Relaxed point defects in Rh2Se9Cl6 (I41/a)

Each is one defect in a periodic cell, named by the atoms that it adds and removes. Nearby atoms may have rearranged, and its site needn't be the most stable one. Unless it was free, the lattice is the bulk crystal's, which may come from another functional.

One Rh vacancy (Cl24Rh7Se36, charge +1), loosely relaxed in r2SCAN+rVV10:
67
Lattice="-12.2126 0 0 0 -12.2126 0 -6.1063 -6.1063 11.7714" pbc="T T T"
Se -5.995 -9.303 0.172
Se -0.353 -3.993 0.554
Se -11.703 -1.715 0.655
Se -10.414 -4.973 0.917
Se -1.669 -0.796 1.047
Cl -3.532 -3.82 1.053
Cl -8.511 -1.692 1.208
Cl -7.683 -5.899 1.443
Cl -4.405 -12.414 1.622
Se -7.764 -9.232 1.735
Se -4.252 -9.071 1.744
Cl -1.635 -6.588 2.085
Cl -10.535 -11.449 2.329
Rh -1.692 -4.234 2.541
Rh -10.402 -1.617 2.669
Se -5.102 -6.975 2.801
Se -6.926 -11.251 2.909
Se -10.056 -3.955 3.023
Se -2.012 -1.924 3.086
Rh -7.417 -7.398 3.254
Rh -4.636 -10.798 3.365
Cl -9.809 -7.46 3.486
Cl -2.268 -10.671 3.782
Se -12.153 -4.762 4.083
Se -12.151 -13.44 4.254
Cl -3.262 -4.506 4.323
Cl -8.946 -13.592 4.564
Cl -7.343 -5.558 4.741
Cl -4.813 -12.602 4.882
Se -8.075 -10.845 4.916
Se -4.012 -7.22 4.882
Se -4.845 -9.426 5.322
Se -7.164 -8.666 5.296
Se -10.996 -9.114 5.593
Se -12.206 -3.066 5.744
Se -6.121 -15.265 6.088
Se -13.43 -8.754 6.386
Se -14.026 -11.018 6.728
Cl -10.642 -10.956 6.75
Se -10.069 -7.323 6.877
Cl -13.208 -5.668 6.902
Cl -15.086 -13.701 7.348
Cl -9.34 -4.749 7.535
Se -5.994 -4.826 7.634
Se -6.172 -13.511 7.663
Cl -15.871 -7.427 7.959
Cl -11.875 -13.33 8.129
Rh -13.489 -7.51 8.394
Se -16.112 -16.228 8.713
Se -8.188 -14.349 8.847
Se -11.15 -7.741 8.932
Se -13.315 -11.5 8.979
Rh -16.571 -13.912 9.181
Rh -7.722 -16.671 9.251
Cl -16.645 -11.537 9.513
Cl -7.476 -6.805 9.576
Se -11.083 -10.434 9.946
Se -14.205 -9.2 9.926
Cl -13.665 -5.926 10.162
Cl -14.708 -14.04 10.633
Se -16.349 -17.327 10.776
Cl -9.516 -16.638 10.788
Se -7.793 -13.27 10.933
Cl -10.77 -12.487 11.025
Se -6.336 -16.447 11.209
Se -17.806 -14.116 11.229
Se -12.478 -9.38 11.542

One Rh vacancy (Cl24Rh7Se36, charge +3), loosely relaxed in r2SCAN+rVV10:
67
Lattice="-12.2126 0 0 0 -12.2126 0 -6.1063 -6.1063 11.7714" pbc="T T T"
Se -5.932 -9.302 0.179
Se -12.487 -4.185 0.568
Se -11.716 -1.872 0.658
Se -10.315 -5.073 0.974
Cl -3.401 -4.394 0.964
Se -1.696 -0.981 1.046
Cl -8.563 -1.775 1.299
Cl -7.556 -5.893 1.363
Cl -4.425 -12.5 1.594
Se -7.734 -9.262 1.705
Se -4.203 -9.175 1.773
Cl -1.439 -6.802 2.154
Cl -10.67 -11.534 2.306
Rh -1.623 -4.444 2.542
Rh -10.466 -1.682 2.692
Se -5.029 -7.067 2.805
Se -6.948 -11.307 2.884
Se -2.089 -2.147 3.048
Se -10.009 -3.999 3.058
Rh -7.356 -7.423 3.204
Rh -4.653 -10.901 3.38
Cl -9.738 -7.505 3.514
Cl -2.286 -10.806 3.852
Se -12.089 -4.869 4.122
Se -12.269 -13.567 4.231
Cl -3.213 -4.688 4.316
Cl -9.059 -13.587 4.612
Cl -7.248 -5.57 4.664
Cl -4.833 -12.724 4.876
Se -8.146 -10.864 4.851
Se -3.981 -7.358 4.891
Se -7.204 -8.698 5.229
Se -4.916 -9.528 5.324
Se -11.292 -9.2 5.59
Se -12.243 -3.161 5.728
Se -6.065 -3.155 6.024
Se -13.635 -8.884 6.516
Cl -10.832 -11.057 6.596
Se -10.176 -7.31 6.684
Se -14.24 -11.163 6.804
Cl -13.598 -5.792 6.973
Cl -9.304 -4.814 7.314
Cl -15.014 -13.87 7.414
Se -6.177 -13.594 7.576
Se -6.002 -4.923 7.583
Cl -15.962 -7.779 8.283
Rh -13.593 -7.584 8.512
Se -8.212 -14.421 8.742
Se -11.324 -6.946 8.727
Se -16.191 -16.333 8.769
Rh -7.792 -16.759 9.147
Rh -16.641 -14.008 9.173
Se -13.949 -11.631 9.182
Cl -9.207 -9.892 9.289
Cl -11.843 -12.212 9.423
Cl -16.743 -11.595 9.453
Cl -7.615 -6.896 9.466
Se -13.912 -9.249 10.194
Cl -13.737 -6.005 10.306
Se -10.178 -8.418 10.529
Cl -9.628 -16.716 10.634
Cl -14.855 -14.163 10.73
Se -16.54 -17.393 10.845
Se -7.882 -13.31 10.805
Se -6.513 -16.522 11.172
Se -17.942 -14.183 11.177
Se -12.03 -9.441 11.596

One Rh vacancy (Cl24Rh7Se36, charge -1), loosely relaxed in r2SCAN+rVV10:
67
Lattice="-12.2126 0 0 0 -12.2126 0 -6.1063 -6.1063 11.7714" pbc="T T T"
Se -6.119 -9.158 0.159
Se -0.458 -4.127 0.619
Se -11.827 -1.833 0.62
Se -10.486 -5.054 0.943
Se -1.801 -0.925 0.998
Cl -8.657 -1.819 1.143
Cl -3.638 -4.061 1.276
Cl -4.564 -12.434 1.53
Cl -7.74 -5.861 1.452
Se -7.885 -9.195 1.719
Se -4.351 -9.07 1.703
Cl -10.64 -11.491 2.234
Cl -1.619 -6.673 2.218
Rh -10.503 -1.642 2.615
Rh -1.733 -4.315 2.652
Se -5.148 -6.977 2.802
Se -7.105 -11.226 2.901
Se -10.108 -3.971 3.016
Se -2.118 -1.988 3.085
Rh -4.77 -10.823 3.284
Rh -7.466 -7.395 3.257
Cl -2.399 -10.67 3.611
Cl -9.831 -7.512 3.564
Se -12.249 -13.434 4.194
Se -12.149 -4.775 4.169
Cl -9.025 -13.588 4.494
Cl -3.24 -4.561 4.493
Cl -7.353 -5.545 4.731
Cl -4.902 -12.628 4.807
Se -4.051 -7.29 4.87
Se -8.171 -10.827 5.005
Se -4.929 -9.482 5.268
Se -7.236 -8.652 5.313
Se -12.205 -3.002 5.748
Se -6.151 -15.247 6.098
Se -11.27 -9.58 6.146
Se -13.495 -8.746 6.407
Se -10.262 -7.537 6.556
Se -14.26 -11.026 6.908
Cl -13.219 -5.562 7.051
Cl -15.106 -13.711 7.301
Cl -11.398 -12.846 7.423
Cl -9.342 -4.766 7.451
Se -6.022 -4.823 7.624
Se -6.223 -13.509 7.689
Cl -8.812 -10.526 7.93
Cl -15.817 -7.47 8.034
Rh -13.46 -7.484 8.461
Se -16.136 -16.228 8.728
Se -12.789 -11.408 8.667
Se -8.261 -14.37 8.827
Se -11.059 -7.479 8.836
Rh -7.768 -16.689 9.222
Rh -16.596 -13.918 9.175
Cl -7.527 -6.841 9.538
Cl -16.828 -11.563 9.572
Se -10.443 -9.638 9.831
Se -13.957 -9.322 9.879
Cl -13.636 -5.959 10.299
Cl -14.695 -13.95 10.565
Cl -9.599 -16.674 10.715
Cl -10.438 -12.572 10.693
Se -16.412 -17.339 10.785
Se -7.996 -13.28 10.915
Se -6.399 -16.44 11.192
Se -17.869 -14.144 11.205
Se -12.225 -9.421 11.422

One Rh vacancy (Cl24Rh7Se36, charge -3), loosely relaxed in r2SCAN+rVV10:
67
Lattice="-12.2126 0 0 0 -12.2126 0 -6.1063 -6.1063 11.7714" pbc="T T T"
Se -6.13 -9.071 0.109
Se -0.417 -4.224 0.645
Se -11.786 -1.921 0.634
Se -10.438 -5.117 0.972
Se -1.749 -1 1.005
Cl -3.565 -4.152 1.222
Cl -8.623 -1.878 1.164
Cl -4.494 -12.431 1.425
Cl -7.682 -5.854 1.462
Se -4.337 -9.068 1.64
Se -7.869 -9.207 1.694
Cl -10.613 -11.547 2.219
Cl -1.633 -6.744 2.22
Rh -10.469 -1.702 2.623
Rh -1.702 -4.384 2.66
Se -7.085 -11.238 2.796
Se -5.115 -7.019 2.813
Se -10.13 -4.042 3.069
Se -2.068 -2.061 3.101
Rh -4.742 -10.846 3.191
Rh -7.438 -7.43 3.251
Cl -2.368 -10.679 3.537
Cl -9.794 -7.605 3.576
Se -12.198 -13.476 4.216
Se -12.125 -4.826 4.205
Cl -8.961 -13.655 4.472
Cl -3.265 -4.6 4.466
Cl -4.873 -12.688 4.674
Cl -7.317 -5.594 4.748
Se -4.014 -7.367 4.878
Se -8.073 -10.946 5.01
Se -4.908 -9.556 5.215
Se -7.208 -8.74 5.261
Se -12.038 -15.127 5.882
Se -6.16 -15.229 6.097
Se -13.309 -8.756 6.38
Se -11.065 -9.613 6.497
Se -10.185 -7.484 6.741
Se -14.276 -10.924 6.883
Cl -13.361 -5.522 7.037
Cl -15.202 -13.739 7.306
Cl -11.54 -13.206 7.372
Cl -9.33 -4.614 7.369
Cl -8.492 -10.751 7.603
Se -6.056 -4.789 7.634
Se -6.217 -13.475 7.677
Cl -15.926 -7.536 7.974
Rh -13.551 -7.452 8.42
Se -16.183 -16.22 8.757
Se -8.279 -14.286 8.803
Se -13.105 -11.277 8.849
Se -11.203 -7.071 8.894
Rh -7.818 -16.616 9.2
Rh -16.644 -13.921 9.202
Cl -16.868 -11.558 9.589
Cl -7.588 -6.767 9.567
Se -13.998 -9.297 9.935
Se -10.439 -9.075 9.979
Cl -13.854 -5.931 10.283
Cl -14.749 -14.009 10.607
Cl -10.453 -12.639 10.627
Cl -9.668 -16.55 10.652
Se -16.506 -17.339 10.811
Se -8.093 -13.221 10.913
Se -6.49 -16.385 11.199
Se -17.925 -14.114 11.226
Se -12.192 -9.126 11.493

One Rh vacancy (Cl24Rh7Se36, charge +2, atomic moments summing to 0.7 μB), loosely relaxed in r2SCAN+rVV10:
67
Lattice="-12.2126 0 0 0 -12.2126 0 -6.1063 -6.1063 11.7714" pbc="T T T"
Se -5.938 -9.282 0.206
Se -12.475 -4.222 0.578
Se -11.71 -1.902 0.635
Cl -3.379 -4.439 0.933
Se -10.298 -5.104 0.986
Se -1.685 -1.008 1.016
Cl -8.559 -1.79 1.228
Cl -7.526 -5.886 1.419
Cl -4.422 -12.499 1.587
Se -7.745 -9.256 1.727
Se -4.209 -9.184 1.806
Cl -1.422 -6.84 2.195
Cl -10.636 -11.561 2.269
Rh -1.624 -4.477 2.541
Rh -10.436 -1.707 2.657
Se -6.961 -11.31 2.888
Se -5.016 -7.088 2.867
Se -2.067 -2.173 3.021
Se -10.003 -4.025 3.066
Rh -7.351 -7.44 3.242
Rh -4.661 -10.923 3.392
Cl -9.72 -7.531 3.52
Cl -2.297 -10.821 3.849
Se -12.094 -4.87 4.141
Se -12.249 -13.541 4.184
Cl -3.24 -4.689 4.293
Cl -8.929 -13.66 4.494
Cl -7.258 -5.6 4.724
Cl -4.827 -12.755 4.871
Se -8.188 -10.902 4.86
Se -3.98 -7.407 4.96
Se -7.225 -8.74 5.259
Se -4.928 -9.569 5.353
Se -12.225 -3.114 5.708
Se -11.189 -9.348 5.802
Se -6.074 -15.335 6.046
Cl -10.842 -11.693 6.461
Se -13.483 -8.897 6.491
Se -10.242 -7.277 6.611
Se -14.235 -11.137 6.837
Cl -13.683 -5.75 6.915
Cl -9.303 -4.574 7.329
Cl -15.018 -13.849 7.447
Se -6.165 -13.567 7.603
Se -6.036 -4.885 7.609
Cl -15.956 -7.805 8.247
Rh -13.584 -7.535 8.457
Se -11.323 -6.861 8.633
Se -16.221 -16.303 8.792
Se -8.226 -14.352 8.768
Cl -9.335 -9.878 9.132
Rh -7.805 -16.68 9.178
Rh -16.637 -13.974 9.208
Se -13.932 -11.569 9.19
Cl -7.657 -6.837 9.443
Cl -11.875 -12.159 9.537
Cl -16.775 -11.567 9.488
Se -13.923 -9.167 10.156
Cl -13.772 -5.935 10.242
Se -10.179 -8.385 10.45
Cl -9.653 -16.653 10.649
Cl -14.851 -14.125 10.763
Se -7.866 -13.268 10.838
Se -16.544 -17.373 10.869
Se -6.525 -16.507 11.214
Se -17.935 -14.177 11.213
Se -12.031 -9.342 11.541

One Rh vacancy (Cl24Rh7Se36, charge -2, atomic moments summing to 0.7 μB), loosely relaxed in r2SCAN+rVV10:
67
Lattice="-12.2126 0 0 0 -12.2126 0 -6.1063 -6.1063 11.7714" pbc="T T T"
Se -6.134 -9.081 0.122
Se -0.425 -4.217 0.635
Se -11.802 -1.914 0.618
Se -10.452 -5.12 0.978
Se -1.769 -0.995 0.979
Cl -8.647 -1.879 1.14
Cl -3.572 -4.184 1.212
Cl -4.513 -12.436 1.448
Cl -7.704 -5.857 1.471
Se -4.338 -9.07 1.646
Se -7.874 -9.207 1.703
Cl -10.632 -11.542 2.205
Cl -1.612 -6.731 2.236
Rh -10.486 -1.691 2.609
Rh -1.713 -4.37 2.655
Se -7.085 -11.247 2.809
Se -5.129 -7.02 2.816
Se -10.124 -4.023 3.055
Se -2.096 -2.044 3.078
Rh -4.75 -10.84 3.208
Rh -7.451 -7.423 3.26
Cl -2.377 -10.68 3.554
Cl -9.807 -7.601 3.617
Se -12.227 -13.469 4.188
Se -12.144 -4.808 4.205
Cl -8.983 -13.642 4.462
Cl -3.266 -4.593 4.466
Cl -4.879 -12.67 4.708
Cl -7.319 -5.585 4.746
Se -4.023 -7.353 4.878
Se -8.124 -10.92 4.961
Se -4.907 -9.544 5.225
Se -7.213 -8.735 5.264
Se -12.107 -15.173 5.807
Se -6.144 -15.228 6.095
Se -13.353 -8.75 6.414
Se -11.082 -9.655 6.534
Se -10.191 -7.524 6.724
Se -14.245 -10.958 6.908
Cl -13.354 -5.531 7.061
Cl -15.152 -13.702 7.318
Cl -11.472 -13.052 7.316
Cl -9.33 -4.665 7.369
Cl -8.734 -10.677 7.627
Se -6.038 -4.797 7.625
Se -6.22 -13.488 7.685
Cl -15.894 -7.536 8.026
Rh -13.53 -7.456 8.452
Se -12.873 -11.346 8.749
Se -16.175 -16.211 8.757
Se -8.287 -14.318 8.799
Se -11.182 -7.096 8.884
Rh -7.804 -16.641 9.195
Rh -16.623 -13.902 9.194
Cl -7.572 -6.795 9.546
Cl -16.843 -11.544 9.58
Se -13.919 -9.339 9.898
Se -10.385 -9.014 10.095
Cl -13.796 -5.936 10.311
Cl -14.727 -13.956 10.594
Cl -10.484 -12.683 10.631
Cl -9.655 -16.601 10.652
Se -16.492 -17.324 10.813
Se -8.089 -13.239 10.898
Se -6.479 -16.393 11.197
Se -17.925 -14.113 11.204
Se -12.215 -9.154 11.52

One Se vacancy (Cl24Rh8Se35, charge +2), loosely relaxed in r2SCAN+rVV10:
67
Lattice="-12.2126 0 0 0 -12.2126 0 -6.1063 -6.1063 11.7714" pbc="T T T"
Se -6.116 -9.272 0.18
Se -0.44 -4.123 0.427
Se -11.785 -1.856 0.535
Cl -3.916 -4.146 0.801
Se -1.771 -0.934 0.82
Se -10.53 -5.146 0.922
Cl -8.64 -1.934 1.235
Cl -4.53 -12.512 1.496
Cl -7.841 -5.999 1.566
Se -4.34 -9.191 1.717
Se -7.871 -9.351 1.757
Cl -1.835 -6.645 1.919
Cl -10.653 -11.612 2.231
Rh -1.913 -4.294 2.337
Rh -10.567 -1.76 2.608
Se -5.201 -7.137 2.822
Se -7.042 -11.388 2.922
Se -2.196 -1.967 2.892
Se -10.305 -4.1 3.033
Rh -4.71 -10.95 3.299
Rh -7.493 -7.568 3.335
Cl -2.349 -10.752 3.674
Cl -9.864 -7.766 3.793
Se -12.5 -4.816 3.992
Se -12.361 -13.51 4.115
Cl -3.503 -4.571 4.102
Cl -9.104 -13.767 4.478
Cl -4.805 -12.776 4.793
Cl -7.448 -5.704 4.801
Se -4.044 -7.41 4.859
Se -8.138 -11.023 4.978
Se -4.84 -9.626 5.28
Se -7.16 -8.875 5.363
Se -12.548 -3.12 5.617
Se -6.07 -15.319 6.048
Se -9.812 -7.06 6.219
Se -13.209 -8.608 6.728
Se -10.862 -9.211 6.802
Cl -10.818 -12.335 6.936
Se -14.065 -10.827 6.963
Cl -14.998 -13.58 7.435
Cl -12.917 -5.633 7.415
Cl -9.559 -5.062 7.539
Se -6.176 -13.545 7.602
Se -6.004 -4.876 7.605
Cl -15.8 -7.406 7.978
Cl -8.316 -10.671 8.37
Se -8.23 -14.433 8.666
Rh -10.67 -10.829 8.742
Se -16.202 -16.212 8.773
Rh -13.623 -7.412 8.772
Se -13.049 -11.246 9.045
Rh -7.821 -16.772 9.152
Rh -16.61 -13.892 9.178
Cl -7.544 -6.898 9.508
Cl -16.731 -11.523 9.574
Cl -10.652 -12.665 10.202
Se -13.984 -9.311 10.302
Se -10.127 -9.24 10.384
Cl -13.955 -5.752 10.459
Cl -9.662 -16.731 10.651
Cl -14.811 -14.031 10.707
Se -12.093 -7.924 10.736
Se -7.968 -13.33 10.752
Se -16.559 -17.303 10.852
Se -17.964 -14.137 11.143
Se -6.549 -16.428 11.156

One Se vacancy (Cl24Rh8Se35, charge +4), loosely relaxed in r2SCAN+rVV10:
67
Lattice="-12.2126 0 0 0 -12.2126 0 -6.1063 -6.1063 11.7714" pbc="T T T"
Se -6.178 -9.315 0.223
Se -0.505 -4.069 0.389
Se -11.822 -1.812 0.503
Cl -4.038 -4.085 0.797
Se -1.78 -0.847 0.82
Se -10.604 -5.111 0.891
Cl -8.694 -1.897 1.178
Cl -4.561 -12.473 1.535
Cl -7.963 -6.056 1.607
Se -7.934 -9.406 1.808
Se -4.398 -9.191 1.764
Cl -1.929 -6.585 1.862
Cl -10.678 -11.581 2.188
Rh -1.994 -4.24 2.298
Rh -10.608 -1.725 2.571
Se -5.302 -7.156 2.852
Se -2.229 -1.904 2.872
Se -7.078 -11.438 2.957
Se -10.37 -4.071 2.999
Rh -4.753 -10.946 3.367
Rh -7.592 -7.602 3.384
Cl -2.393 -10.707 3.74
Cl -9.955 -7.799 3.919
Se -12.57 -4.776 3.937
Se -12.39 -13.475 4.105
Cl -3.586 -4.561 4.051
Cl -9.131 -13.758 4.442
Cl -4.756 -12.795 4.829
Se -4.123 -7.411 4.89
Cl -7.581 -5.749 4.864
Se -8.212 -11.108 4.994
Se -4.893 -9.627 5.352
Se -7.242 -8.942 5.393
Se -12.569 -3.097 5.585
Se -6.013 -15.314 6.039
Se -9.747 -6.99 6.279
Se -13.1 -8.729 6.652
Se -10.757 -9.295 6.878
Cl -10.816 -12.379 6.978
Se -14.003 -10.913 6.975
Cl -12.68 -5.75 7.277
Cl -14.938 -13.558 7.443
Se -6.15 -13.535 7.582
Cl -9.53 -5.024 7.584
Se -5.965 -4.868 7.604
Cl -15.68 -7.373 7.876
Cl -8.282 -10.764 8.412
Se -16.156 -16.196 8.741
Se -8.186 -14.415 8.681
Rh -13.501 -7.417 8.65
Rh -10.642 -10.892 8.802
Se -13.018 -11.26 9.107
Rh -7.775 -16.757 9.163
Rh -16.56 -13.867 9.156
Cl -16.648 -11.51 9.549
Cl -7.537 -6.892 9.485
Cl -10.624 -12.73 10.267
Se -13.92 -9.23 10.258
Cl -13.858 -5.728 10.312
Se -10.066 -9.294 10.422
Cl -9.596 -16.717 10.686
Cl -14.799 -14.096 10.72
Se -12.015 -7.854 10.664
Se -16.495 -17.298 10.82
Se -7.919 -13.311 10.775
Se -6.474 -16.42 11.149
Se -17.906 -14.109 11.144

One Se vacancy (Cl24Rh8Se35, charge -2), loosely relaxed in r2SCAN+rVV10:
67
Lattice="-12.2126 0 0 0 -12.2126 0 -6.1063 -6.1063 11.7714" pbc="T T T"
Se -6.087 -9.171 0.167
Se -0.394 -4.223 0.587
Se -11.812 -1.901 0.59
Se -10.411 -5.098 0.944
Se -1.798 -1.028 0.936
Cl -3.513 -4.282 1.073
Cl -8.69 -1.82 1.097
Cl -4.537 -12.43 1.476
Cl -7.66 -5.889 1.489
Se -7.87 -9.224 1.719
Se -4.326 -9.102 1.733
Cl -10.673 -11.526 2.235
Cl -1.556 -6.803 2.231
Rh -1.707 -4.432 2.584
Rh -10.503 -1.683 2.59
Se -7.066 -11.273 2.86
Se -5.122 -7.036 2.857
Se -10.099 -4.01 3.022
Se -2.128 -2.11 3.011
Rh -4.732 -10.878 3.282
Rh -7.449 -7.46 3.279
Cl -2.365 -10.701 3.602
Cl -9.82 -7.633 3.591
Se -12.283 -13.503 4.159
Se -12.151 -4.842 4.169
Cl -8.921 -13.683 4.376
Cl -3.301 -4.641 4.366
Cl -4.829 -12.718 4.762
Cl -7.366 -5.629 4.781
Se -8.152 -10.96 4.95
Se -4.055 -7.363 4.954
Se -4.946 -9.562 5.295
Se -7.259 -8.764 5.304
Se -12.229 -3.059 5.723
Se -6.099 -15.273 6.07
Se -11.055 -9.555 6.486
Se -13.38 -8.758 6.497
Se -10.201 -7.371 6.85
Se -14.233 -10.936 6.867
Cl -11.054 -12.765 6.964
Cl -13.394 -5.553 6.982
Cl -15.046 -13.742 7.396
Cl -9.36 -4.582 7.388
Se -6.142 -13.501 7.633
Se -6.065 -4.824 7.631
Cl -8.473 -10.842 7.967
Cl -15.961 -7.487 7.983
Rh -10.841 -10.883 8.454
Rh -13.593 -7.44 8.47
Se -8.231 -14.268 8.742
Se -16.2 -16.255 8.762
Se -13.19 -11.144 9.019
Se -11.237 -7.181 9.008
Rh -7.813 -16.585 9.194
Rh -16.602 -13.932 9.197
Cl -16.785 -11.578 9.576
Cl -7.631 -6.731 9.575
Se -10.421 -9.095 10.041
Se -13.988 -9.229 10.062
Cl -10.585 -12.446 10.252
Cl -13.846 -5.884 10.274
Cl -9.669 -16.49 10.663
Cl -14.775 -14.033 10.692
Se -16.518 -17.344 10.831
Se -7.921 -13.191 10.821
Se -6.506 -16.42 11.21
Se -17.933 -14.117 11.192

One Se vacancy (Cl24Rh8Se35, charge -4), loosely relaxed in r2SCAN+rVV10:
67
Lattice="-12.2126 0 0 0 -12.2126 0 -6.1063 -6.1063 11.7714" pbc="T T T"
Se -6.063 -9.013 0.16
Se -0.444 -4.145 0.567
Se -11.818 -1.872 0.604
Se -10.463 -5.066 0.848
Se -1.845 -0.98 0.971
Cl -3.58 -4.175 1.22
Cl -8.666 -1.889 1.155
Cl -7.657 -5.836 1.344
Cl -4.41 -12.526 1.382
Se -7.829 -9.317 1.732
Se -4.364 -9.051 1.771
Cl -10.652 -11.571 2.214
Cl -1.569 -6.743 2.192
Rh -1.689 -4.381 2.619
Rh -10.498 -1.73 2.606
Se -7.021 -11.285 2.755
Se -5.265 -7.054 3.006
Se -10.079 -4.054 2.961
Cl -10.012 -7.556 3.051
Se -2.111 -2.067 3.067
Rh -4.692 -10.931 3.19
Rh -7.631 -7.415 3.208
Cl -2.29 -10.77 3.524
Se -12.117 -4.868 4.147
Se -12.238 -13.518 4.21
Cl -8.931 -13.762 4.399
Cl -3.128 -4.67 4.512
Cl -4.931 -12.811 4.642
Cl -7.507 -5.535 4.707
Se -4.095 -7.627 4.969
Se -8.641 -10.672 5.144
Se -5.101 -9.722 5.235
Se -7.709 -8.538 5.397
Se -12.151 -3.113 5.724
Se -6.129 -15.326 6.101
Se -10.808 -9.798 6.226
Se -9.936 -7.646 6.443
Se -13.451 -8.657 6.535
Se -14.293 -10.839 6.771
Cl -10.715 -12.775 7.109
Cl -15.134 -13.803 7.312
Cl -12.903 -5.76 7.318
Cl -9.287 -4.691 7.47
Se -6.2 -13.526 7.624
Se -6.004 -4.863 7.672
Cl -15.871 -7.325 8.3
Rh -10.802 -10.731 8.446
Cl -8.446 -10.443 8.618
Se -13.092 -11.383 8.691
Rh -13.541 -7.631 8.705
Se -16.129 -16.246 8.793
Se -8.239 -14.34 8.804
Rh -16.63 -13.928 9.177
Rh -7.746 -16.646 9.258
Se -11.155 -8.464 9.389
Cl -16.849 -11.549 9.498
Cl -7.558 -6.788 9.635
Se -14.095 -9.473 10.09
Cl -10.622 -12.233 10.414
Cl -13.68 -5.99 10.504
Cl -14.772 -13.965 10.62
Cl -9.607 -16.534 10.696
Se -16.403 -17.3 10.897
Se -7.936 -13.202 10.852
Se -17.921 -14.092 11.208
Se -6.423 -16.414 11.262
Se -12.199 -9.177 11.423

One Se vacancy (Cl24Rh8Se35, charge +3, atomic moments summing to 0.8 μB), loosely relaxed in r2SCAN+rVV10:
67
Lattice="-12.2126 0 0 0 -12.2126 0 -6.1063 -6.1063 11.7714" pbc="T T T"
Se -6.16 -9.262 0.205
Se -0.479 -4.091 0.399
Se -11.812 -1.829 0.509
Cl -4.005 -4.109 0.78
Se -1.785 -0.888 0.809
Se -10.572 -5.125 0.894
Cl -8.672 -1.901 1.188
Cl -4.557 -12.492 1.523
Cl -7.915 -6.008 1.62
Se -4.383 -9.18 1.745
Se -7.914 -9.367 1.783
Cl -1.908 -6.609 1.898
Cl -10.666 -11.593 2.209
Rh -1.963 -4.259 2.306
Rh -10.59 -1.741 2.578
Se -5.275 -7.142 2.847
Se -7.063 -11.407 2.928
Se -2.217 -1.929 2.872
Se -10.344 -4.082 3.004
Rh -4.739 -10.937 3.332
Rh -7.565 -7.588 3.378
Cl -2.378 -10.723 3.717
Cl -9.937 -7.783 3.889
Se -12.547 -4.782 3.946
Se -12.377 -13.48 4.093
Cl -3.557 -4.543 4.066
Cl -9.121 -13.767 4.449
Cl -4.798 -12.765 4.823
Se -4.1 -7.402 4.879
Cl -7.564 -5.742 4.871
Se -8.182 -11.084 4.975
Se -4.874 -9.62 5.319
Se -7.22 -8.928 5.383
Se -12.556 -3.094 5.585
Se -6.038 -15.292 6.056
Se -9.777 -6.996 6.266
Se -13.136 -8.72 6.671
Se -10.795 -9.297 6.843
Cl -10.833 -12.375 6.961
Se -14.043 -10.911 6.99
Cl -12.712 -5.743 7.31
Cl -14.968 -13.555 7.453
Se -6.162 -13.524 7.613
Cl -9.535 -5.02 7.567
Se -5.971 -4.856 7.605
Cl -15.704 -7.387 7.905
Cl -8.307 -10.737 8.381
Se -8.195 -14.43 8.693
Rh -13.524 -7.421 8.68
Se -16.168 -16.195 8.762
Rh -10.661 -10.883 8.778
Se -13.036 -11.266 9.101
Rh -7.784 -16.773 9.161
Rh -16.589 -13.878 9.184
Cl -7.531 -6.911 9.468
Cl -16.712 -11.512 9.57
Cl -10.639 -12.721 10.24
Se -13.926 -9.246 10.278
Cl -13.859 -5.739 10.349
Se -10.064 -9.295 10.399
Cl -9.613 -16.747 10.679
Cl -14.799 -14.023 10.725
Se -12.021 -7.867 10.673
Se -16.51 -17.309 10.83
Se -7.939 -13.34 10.788
Se -6.492 -16.442 11.152
Se -17.928 -14.136 11.16

One Se vacancy (Cl24Rh8Se35, charge +1, atomic moments summing to 0.8 μB), relaxed in r2SCAN+rVV10:
67
Lattice="-12.2126 0 0 0 -12.2126 0 -6.1063 -6.1063 11.7714" pbc="T T T"
Se -6.089 -9.247 0.17
Se -0.452 -4.198 0.553
Se -11.822 -1.908 0.568
Se -1.805 -1.003 0.896
Se -10.496 -5.141 0.965
Cl -3.69 -4.258 1.068
Cl -8.643 -1.874 1.176
Cl -4.533 -12.522 1.519
Cl -7.762 -5.981 1.549
Se -7.845 -9.319 1.742
Se -4.325 -9.18 1.726
Cl -1.666 -6.753 2.115
Cl -10.669 -11.576 2.22
Rh -1.811 -4.394 2.525
Rh -10.542 -1.726 2.594
Se -5.159 -7.11 2.843
Se -7.044 -11.359 2.901
Se -10.188 -4.052 3.04
Se -2.172 -2.068 2.973
Rh -4.712 -10.943 3.299
Rh -7.462 -7.544 3.328
Cl -2.352 -10.745 3.674
Cl -9.856 -7.724 3.759
Se -12.33 -13.499 4.125
Se -12.297 -4.809 4.126
Cl -9.014 -13.72 4.42
Cl -3.322 -4.665 4.372
Cl -4.829 -12.762 4.801
Cl -7.432 -5.7 4.811
Se -4.038 -7.396 4.9
Se -8.128 -11.012 4.975
Se -4.858 -9.624 5.286
Se -7.158 -8.854 5.359
Se -12.336 -3.05 5.693
Se -6.116 -15.314 6.065
Se -9.885 -7.169 6.147
Se -11.012 -9.313 6.561
Se -13.327 -8.585 6.688
Cl -10.963 -12.507 6.881
Se -14.172 -10.808 6.938
Cl -15.046 -13.592 7.445
Cl -13.019 -5.62 7.359
Cl -9.561 -5.105 7.541
Se -6.223 -13.542 7.618
Se -6.044 -4.87 7.621
Cl -15.887 -7.413 7.984
Cl -8.378 -10.734 8.118
Rh -10.729 -10.802 8.517
Se -8.287 -14.425 8.692
Se -16.242 -16.207 8.786
Rh -13.668 -7.396 8.752
Se -13.068 -11.214 8.977
Rh -7.855 -16.76 9.171
Rh -16.657 -13.886 9.19
Cl -7.507 -6.872 9.548
Cl -16.791 -11.518 9.577
Se -10.122 -9.133 10.057
Cl -10.644 -12.51 10.164
Se -13.96 -9.298 10.3
Cl -13.996 -5.721 10.419
Se -12.031 -7.905 10.565
Cl -9.695 -16.742 10.666
Cl -14.853 -14.008 10.718
Se -8.012 -13.28 10.751
Se -16.582 -17.293 10.871
Se -6.582 -16.418 11.178
Se -5.801 -14.122 11.158
